Relaxed structures: P63/mmc Ta2AlC(0001) on Fm-3m CaS(100)

12 cells of Ta2AlC(0001) on 6 of CaS(100), with [11-20] along [01-3]; the film is strained by +3.0% and −3.8% in the plane and +0.7% along its normal. The learned potential PET-MAD placed the film on the substrate, for up to three pairs of terminations. DFT then relaxed up to 6 Å on each side of the interface, with the rest of the substrate held and the rest of the film rigid, and the same atoms of each slab alone.

The interface (24 Al, 24 C, 42 Ca, 42 S and 48 Ta atoms), relaxed in r2SCAN+rVV10:
180
Lattice="4.0193 8.0386 0 -8.0386 8.0386 0 0 0 44.8" pbc="T T F"
S -2.006 2.008 6.606
S -6.026 6.027 6.606
S -2.006 6.027 6.606
S 2.013 6.027 6.606
S -6.026 10.046 6.606
S -2.006 10.046 6.606
Ca -4.016 4.017 6.688
Ca 0.003 4.017 6.688
Ca -8.035 8.036 6.688
Ca -4.016 8.036 6.688
Ca 0.003 8.036 6.688
Ca -4.016 12.055 6.688
Ca -2.007 2.009 9.446
Ca -6.027 6.028 9.446
Ca -2.007 6.028 9.446
Ca 2.012 6.028 9.446
Ca -6.027 10.047 9.446
Ca -2.007 10.047 9.446
S 0 -0.001 9.481
S -4.019 4.019 9.481
S 0 4.019 9.481
S -4.019 8.038 9.481
S 0 8.038 9.481
S -4.019 12.057 9.481
Ca 0 0 12.304
S -2.01 2.01 12.304
Ca -4.019 4.019 12.304
Ca 0 4.019 12.304
S -6.029 6.029 12.304
S -2.01 6.029 12.304
S 2.01 6.029 12.304
Ca -4.019 8.039 12.304
Ca 0 8.039 12.304
S -6.029 10.048 12.304
S -2.01 10.048 12.304
Ca -4.019 12.058 12.304
S 0 0 15.146
Ca -2.01 2.01 15.146
S -4.019 4.019 15.146
S 0 4.019 15.146
Ca -6.029 6.029 15.146
Ca -2.01 6.029 15.146
Ca 2.01 6.029 15.146
S -4.019 8.039 15.146
S 0 8.039 15.146
Ca -6.029 10.048 15.146
Ca -2.01 10.048 15.146
S -4.019 12.058 15.146
Ca 0 0 17.988
S -2.01 2.01 17.988
Ca -4.019 4.019 17.988
Ca 0 4.019 17.988
S -6.029 6.029 17.988
S -2.01 6.029 17.988
S 2.01 6.029 17.988
Ca -4.019 8.039 17.988
Ca 0 8.039 17.988
S -6.029 10.048 17.988
S -2.01 10.048 17.988
Ca -4.019 12.058 17.988
S 0.004 4.004 20.81
Ca -6.024 6.041 20.75
Ca 1.994 6.041 20.822
S -4.045 8.003 20.832
Ca -2.025 10.042 20.845
Ca -5.998 10.063 20.834
Ca 1.991 10.065 20.768
S -0.023 12.047 20.814
S -4.016 12.133 20.763
Ca -2.024 6.006 20.867
S 0.035 8.045 20.876
S 3.995 8.038 20.851
Ca -4.02 12.002 23.517
Ca 0.06 0.18 23.623
Ca 0.039 4.035 23.629
S -2.054 5.838 23.591
S -5.945 10.149 23.562
S -2.046 10.141 23.558
Ca -0.148 7.986 23.732
Ca -3.977 8.108 23.712
Ca -0.058 12.048 23.669
S 2.067 6.127 24.195
S 2.074 9.942 24.413
S -2.317 14.158 24.424
Ta -2.363 10.534 26.319
Ta -5.415 10.559 26.321
Ta -2.046 5.328 26.365
Ta 2.273 7.908 26.383
Ta -4.025 13.25 26.387
Ta -0.395 2.515 26.491
Ta -5.056 5.233 26.497
Ta 0.958 5.251 26.455
Ta -6.691 7.851 26.494
Ta 0.621 10.563 26.486
Ta -3.718 7.91 26.661
Ta -0.745 7.905 26.651
C -1.927 3.473 27.646
C 2.456 6.129 27.648
C -3.937 11.478 27.611
C -0.257 0.748 27.68
C 1.098 3.446 27.65
C -0.573 6.096 27.73
C -5.293 8.849 27.73
C 0.78 8.82 27.74
C -0.934 11.483 27.685
C -2.603 14.146 27.711
C -3.589 6.097 27.752
C -2.276 8.863 27.786
Ta -3.454 4.341 28.945
Ta -0.462 4.335 28.945
Ta -6.828 9.727 28.947
Ta -5.478 12.386 28.915
Ta -2.474 12.382 28.942
Ta -4.158 15.075 28.945
Ta -5.162 7.025 29.005
Ta -2.123 7.021 29.025
Ta 0.911 7.033 28.964
Ta -0.788 9.743 28.997
Ta 2.234 9.713 28.987
Ta -3.825 9.767 28.966
Al -0.289 2.587 31.2
Al -4.978 5.267 31.2
Al -1.964 5.267 31.2
Al 1.051 5.267 31.2
Al -6.653 7.946 31.2
Al -3.638 7.946 31.2
Al -0.624 7.946 31.2
Al 2.39 7.946 31.2
Al -5.313 10.626 31.2
Al -2.299 10.626 31.2
Al 0.716 10.626 31.2
Al -3.973 13.305 31.2
Ta -3.443 4.361 33.438
Ta -0.428 4.361 33.438
Ta -5.118 7.04 33.438
Ta -2.103 7.04 33.438
Ta 0.911 7.04 33.438
Ta -6.792 9.72 33.438
Ta -3.778 9.72 33.438
Ta -0.763 9.72 33.438
Ta 2.251 9.72 33.438
Ta -5.452 12.399 33.438
Ta -2.438 12.399 33.438
Ta -4.113 15.079 33.438
C -0.219 0.779 34.709
C -1.893 3.459 34.709
C 1.121 3.459 34.709
C -3.568 6.138 34.709
C -0.554 6.138 34.709
C 2.461 6.138 34.709
C -5.243 8.818 34.709
C -2.228 8.818 34.709
C 0.786 8.818 34.709
C -3.903 11.497 34.709
C -0.889 11.497 34.709
C -2.563 14.177 34.709
Ta -0.346 2.558 35.966
Ta -5.035 5.237 35.966
Ta -2.021 5.237 35.966
Ta 0.994 5.237 35.966
Ta -6.71 7.917 35.966
Ta -3.696 7.917 35.966
Ta -0.681 7.917 35.966
Ta 2.333 7.917 35.966
Ta -5.37 10.596 35.966
Ta -2.356 10.596 35.966
Ta 0.659 10.596 35.966
Ta -4.031 13.276 35.966
Al -3.482 4.343 38.194
Al -0.468 4.343 38.194
Al -5.157 7.022 38.194
Al -2.143 7.022 38.194
Al 0.872 7.022 38.194
Al -6.832 9.702 38.194
Al -3.818 9.702 38.194
Al -0.803 9.702 38.194
Al 2.212 9.702 38.194
Al -5.492 12.381 38.194
Al -2.478 12.381 38.194
Al -4.152 15.061 38.194

The strained slab of P63/mmc Ta2AlC(0001) alone (24 Al, 24 C and 48 Ta atoms), relaxed in r2SCAN+rVV10:
96
Lattice="4.0193 8.0386 0 -8.0386 8.0386 0 0 0 25.6" pbc="T T F"
Ta -0.413 2.559 6.968
Ta -5.102 5.239 6.968
Ta -2.087 5.239 6.968
Ta 0.927 5.238 6.968
Ta -6.777 7.918 6.968
Ta -3.762 7.918 6.968
Ta -0.748 7.918 6.968
Ta 2.267 7.918 6.968
Ta -5.437 10.598 6.968
Ta -2.422 10.598 6.968
Ta 0.592 10.598 6.968
Ta -4.097 13.277 6.968
C -0.282 0.78 8.179
C -1.957 3.459 8.179
C 1.058 3.459 8.179
C -3.632 6.139 8.179
C -0.617 6.139 8.179
C 2.397 6.139 8.179
C -5.306 8.819 8.179
C -2.292 8.819 8.179
C 0.723 8.819 8.179
C -3.967 11.498 8.179
C -0.952 11.498 8.179
C -2.627 14.178 8.179
Ta -3.499 4.358 9.446
Ta -0.485 4.358 9.446
Ta -5.174 7.037 9.446
Ta -2.159 7.037 9.446
Ta 0.855 7.037 9.446
Ta -6.849 9.717 9.446
Ta -3.834 9.717 9.446
Ta -0.82 9.717 9.446
Ta 2.195 9.717 9.446
Ta -5.509 12.396 9.446
Ta -2.494 12.396 9.446
Ta -4.169 15.076 9.446
Al -0.322 2.59 11.691
Al -5.012 5.27 11.691
Al -1.997 5.27 11.691
Al 1.017 5.27 11.691
Al -6.686 7.949 11.691
Al -3.672 7.949 11.691
Al -0.657 7.949 11.691
Al 2.357 7.949 11.691
Al -5.346 10.629 11.691
Al -2.332 10.629 11.691
Al 0.682 10.629 11.691
Al -4.007 13.309 11.691
Ta -3.476 4.364 13.928
Ta -0.462 4.364 13.928
Ta -5.151 7.043 13.928
Ta -2.136 7.043 13.928
Ta 0.878 7.043 13.928
Ta -6.826 9.723 13.928
Ta -3.811 9.723 13.928
Ta -0.797 9.723 13.928
Ta 2.218 9.723 13.928
Ta -5.486 12.402 13.928
Ta -2.471 12.402 13.928
Ta -4.146 15.082 13.928
C -0.252 0.782 15.199
C -1.927 3.462 15.199
C 1.088 3.462 15.199
C -3.601 6.141 15.199
C -0.587 6.141 15.199
C 2.428 6.141 15.199
C -5.276 8.821 15.199
C -2.262 8.821 15.199
C 0.753 8.821 15.199
C -3.936 11.501 15.199
C -0.922 11.501 15.199
C -2.597 14.18 15.199
Ta -0.38 2.561 16.456
Ta -5.069 5.24 16.456
Ta -2.054 5.24 16.456
Ta 0.96 5.24 16.456
Ta -6.744 7.92 16.456
Ta -3.729 7.92 16.456
Ta -0.715 7.92 16.456
Ta 2.3 7.92 16.456
Ta -5.404 10.599 16.456
Ta -2.389 10.599 16.456
Ta 0.625 10.599 16.456
Ta -4.064 13.279 16.456
Al -3.516 4.346 18.684
Al -0.501 4.346 18.684
Al -5.191 7.025 18.684
Al -2.176 7.025 18.684
Al 0.838 7.025 18.684
Al -6.865 9.705 18.684
Al -3.851 9.705 18.684
Al -0.836 9.705 18.684
Al 2.178 9.705 18.684
Al -5.526 12.384 18.684
Al -2.511 12.384 18.684
Al -4.186 15.064 18.684

The interface (24 Al, 24 C, 42 Ca, 42 S and 48 Ta atoms), relaxed in r2SCAN+rVV10:
180
Lattice="4.0193 8.0386 0 -8.0386 8.0386 0 0 0 44.8" pbc="T T F"
S -2.006 2.008 6.536
S -6.026 6.027 6.536
S -2.006 6.027 6.536
S 2.013 6.027 6.536
S -6.026 10.046 6.536
S -2.006 10.046 6.536
Ca -4.016 4.017 6.618
Ca 0.003 4.017 6.618
Ca -8.035 8.036 6.618
Ca -4.016 8.036 6.618
Ca 0.003 8.036 6.618
Ca -4.016 12.055 6.618
S 0 -0.001 9.411
Ca -2.007 2.009 9.376
S -4.019 4.019 9.411
S 0 4.019 9.411
Ca -6.027 6.028 9.376
Ca -2.007 6.028 9.376
Ca 2.012 6.028 9.376
S -4.019 8.038 9.411
S 0 8.038 9.411
Ca -6.027 10.047 9.376
Ca -2.007 10.047 9.376
S -4.019 12.057 9.411
Ca 0 0 12.234
S -2.01 2.01 12.234
Ca -4.019 4.019 12.234
Ca 0 4.019 12.234
S -6.029 6.029 12.234
S -2.01 6.029 12.234
S 2.01 6.029 12.234
Ca -4.019 8.039 12.234
Ca 0 8.039 12.234
S -6.029 10.048 12.234
S -2.01 10.048 12.234
Ca -4.019 12.058 12.234
S 0 0 15.076
Ca -2.01 2.01 15.076
S -4.019 4.019 15.076
S 0 4.019 15.076
Ca -6.029 6.029 15.076
Ca -2.01 6.029 15.076
Ca 2.01 6.029 15.076
S -4.019 8.039 15.076
S 0 8.039 15.076
Ca -6.029 10.048 15.076
Ca -2.01 10.048 15.076
S -4.019 12.058 15.076
Ca 0 0 17.918
S -2.01 2.01 17.918
Ca -4.019 4.019 17.918
Ca 0 4.019 17.918
S -6.029 6.029 17.918
S -2.01 6.029 17.918
S 2.01 6.029 17.918
Ca -4.019 8.039 17.918
Ca 0 8.039 17.918
S -6.029 10.048 17.918
S -2.01 10.048 17.918
Ca -4.019 12.058 17.918
Ca -2.011 2.022 20.723
S -4.004 4.054 20.737
Ca -6.025 6.047 20.744
Ca -2.001 6.032 20.75
Ca 2.008 6.042 20.732
S -3.984 8.028 20.735
S 3.998 8.029 20.743
Ca -6.018 10.048 20.727
Ca -2.007 10.07 20.744
S -4.037 12.097 20.74
S 0.014 4.059 20.75
S -0.003 8.015 20.751
S -2.019 2.034 23.442
S -6.028 6.079 23.537
Ca -4.043 8.073 23.548
S -5.984 10.065 23.465
S -2.017 10.079 23.52
Ca 0.037 0.082 23.566
Ca 0.009 3.947 23.558
Ca 0.015 8.141 23.561
Ca -0.032 12.05 23.565
Ca -3.972 12.063 23.555
S -1.931 6.025 23.908
S 1.952 6.059 24.005
Al 1.478 5.958 26.45
Al -1.684 6.073 26.404
Al 0.143 3.199 26.587
Al -3.103 3.315 26.611
Al -4.588 5.859 26.615
Al -3.39 8.588 26.627
Al -6.314 8.675 26.599
Al -0.206 8.652 26.612
Al 2.818 8.783 26.587
Al -4.846 11.331 26.616
Al -1.947 11.361 26.572
Al -3.553 13.79 26.607
Ta -0.092 5.078 28.731
Ta -1.426 2.386 28.803
Ta -3.085 5.063 28.81
Ta -1.77 7.732 28.785
Ta 1.28 7.733 28.782
Ta -6.434 10.401 28.805
Ta -3.426 10.405 28.822
Ta -0.43 10.415 28.841
Ta -5.118 13.098 28.805
Ta -2.088 13.081 28.839
Ta -3.762 15.763 28.83
Ta -4.791 7.72 28.868
C -1.535 4.148 30.041
C 1.45 4.143 30.035
C -0.206 6.823 30.027
C 0.122 1.463 30.057
C -6.251 6.806 30.091
C -3.226 6.822 30.069
C 2.801 6.817 30.06
C -4.897 9.498 30.078
C -1.888 9.483 30.072
C 1.131 9.494 30.055
C -3.57 12.176 30.076
C -0.534 12.182 30.082
Ta -3 3.225 31.323
Ta 0.001 3.229 31.312
Ta -4.679 5.902 31.337
Ta -1.662 5.907 31.308
Ta 1.331 5.905 31.304
Ta -6.37 8.592 31.339
Ta -3.345 8.581 31.337
Ta -0.329 8.575 31.312
Ta 2.677 8.588 31.32
Ta -5.036 11.262 31.329
Ta -2.011 11.259 31.335
Ta -3.692 13.942 31.328
Al -1.507 2.308 33.561
Al -3.182 4.987 33.561
Al -0.167 4.987 33.561
Al -4.856 7.667 33.561
Al -1.842 7.667 33.561
Al 1.172 7.667 33.561
Al -6.531 10.346 33.561
Al -3.517 10.346 33.561
Al -0.502 10.346 33.561
Al -5.192 13.026 33.561
Al -2.177 13.026 33.561
Al -3.852 15.706 33.561
Ta -3.038 3.218 35.774
Ta -0.024 3.218 35.774
Ta -4.713 5.897 35.774
Ta -1.699 5.897 35.774
Ta 1.316 5.897 35.774
Ta -6.388 8.577 35.774
Ta -3.373 8.577 35.774
Ta -0.359 8.577 35.774
Ta 2.656 8.577 35.774
Ta -5.048 11.257 35.774
Ta -2.034 11.257 35.774
Ta -3.708 13.936 35.774
C 0.106 1.44 37.05
C -1.569 4.119 37.05
C 1.445 4.119 37.05
C -6.258 6.799 37.05
C -3.244 6.799 37.05
C -0.229 6.799 37.05
C 2.785 6.799 37.05
C -4.918 9.478 37.05
C -1.904 9.478 37.05
C 1.111 9.478 37.05
C -3.579 12.158 37.05
C -0.564 12.158 37.05
Ta -1.458 2.334 38.336
Ta -3.133 5.014 38.336
Ta -0.119 5.014 38.336
Ta -4.808 7.693 38.336
Ta -1.793 7.693 38.336
Ta 1.221 7.693 38.336
Ta -6.482 10.373 38.336
Ta -3.468 10.373 38.336
Ta -0.454 10.373 38.336
Ta -5.143 13.052 38.336
Ta -2.128 13.052 38.336
Ta -3.803 15.732 38.336

The strained slab of P63/mmc Ta2AlC(0001) alone (24 Al, 24 C and 48 Ta atoms), relaxed in r2SCAN+rVV10:
96
Lattice="4.0193 8.0386 0 -8.0386 8.0386 0 0 0 25.6" pbc="T T F"
Al -2.917 3.309 6.92
Al 0.098 3.309 6.92
Al -4.591 5.989 6.92
Al -1.577 5.989 6.92
Al 1.438 5.99 6.92
Al -6.266 8.669 6.921
Al -3.251 8.668 6.921
Al -0.237 8.669 6.921
Al 2.777 8.668 6.92
Al -4.926 11.348 6.92
Al -1.912 11.348 6.92
Al -3.587 14.028 6.92
Ta -1.39 2.412 9.159
Ta -3.064 5.092 9.159
Ta -0.05 5.092 9.159
Ta -7.753 7.771 9.159
Ta -4.739 7.771 9.159
Ta -1.724 7.771 9.159
Ta 1.29 7.771 9.159
Ta -6.414 10.451 9.159
Ta -3.399 10.451 9.159
Ta -0.385 10.451 9.159
Ta -5.074 13.13 9.159
Ta -2.059 13.13 9.159
C 0.153 1.495 10.415
C -1.522 4.174 10.415
C 1.493 4.174 10.415
C -6.211 6.854 10.415
C -3.196 6.854 10.415
C -0.182 6.854 10.415
C 2.833 6.854 10.415
C -4.871 9.533 10.415
C -1.857 9.533 10.415
C 1.158 9.533 10.415
C -3.531 12.213 10.415
C -0.517 12.213 10.415
Ta -2.986 3.259 11.677
Ta 0.028 3.259 11.677
Ta -4.661 5.939 11.677
Ta -1.647 5.939 11.677
Ta 1.368 5.939 11.677
Ta -6.336 8.618 11.677
Ta -3.321 8.618 11.677
Ta -0.307 8.618 11.677
Ta 2.708 8.618 11.677
Ta -4.996 11.298 11.677
Ta -1.982 11.298 11.677
Ta -3.656 13.977 11.677
Al -1.478 2.345 13.91
Al -3.153 5.024 13.91
Al -0.139 5.024 13.91
Al -4.828 7.704 13.91
Al -1.813 7.704 13.91
Al 1.201 7.704 13.91
Al -6.502 10.383 13.91
Al -3.488 10.383 13.91
Al -0.474 10.383 13.91
Al -5.163 13.063 13.91
Al -2.148 13.063 13.91
Al -3.823 15.742 13.91
Ta -3.01 3.255 16.123
Ta 0.005 3.255 16.123
Ta -4.684 5.934 16.123
Ta -1.67 5.934 16.123
Ta 1.345 5.934 16.123
Ta -6.359 8.614 16.123
Ta -3.345 8.614 16.123
Ta -0.33 8.614 16.123
Ta 2.684 8.614 16.123
Ta -5.019 11.293 16.123
Ta -2.005 11.293 16.123
Ta -3.679 13.973 16.123
C 0.134 1.476 17.399
C -1.54 4.156 17.399
C 1.474 4.156 17.399
C -6.229 6.836 17.399
C -3.215 6.836 17.399
C -0.2 6.836 17.399
C 2.814 6.836 17.399
C -4.89 9.515 17.399
C -1.875 9.515 17.399
C 1.139 9.515 17.399
C -3.55 12.195 17.399
C -0.535 12.195 17.399
Ta -1.43 2.371 18.685
Ta -3.104 5.051 18.685
Ta -0.09 5.051 18.685
Ta -4.779 7.73 18.685
Ta -1.765 7.73 18.685
Ta 1.25 7.73 18.685
Ta -6.454 10.41 18.685
Ta -3.439 10.41 18.685
Ta -0.425 10.41 18.685
Ta -5.114 13.089 18.685
Ta -2.099 13.089 18.685
Ta -3.774 15.769 18.685
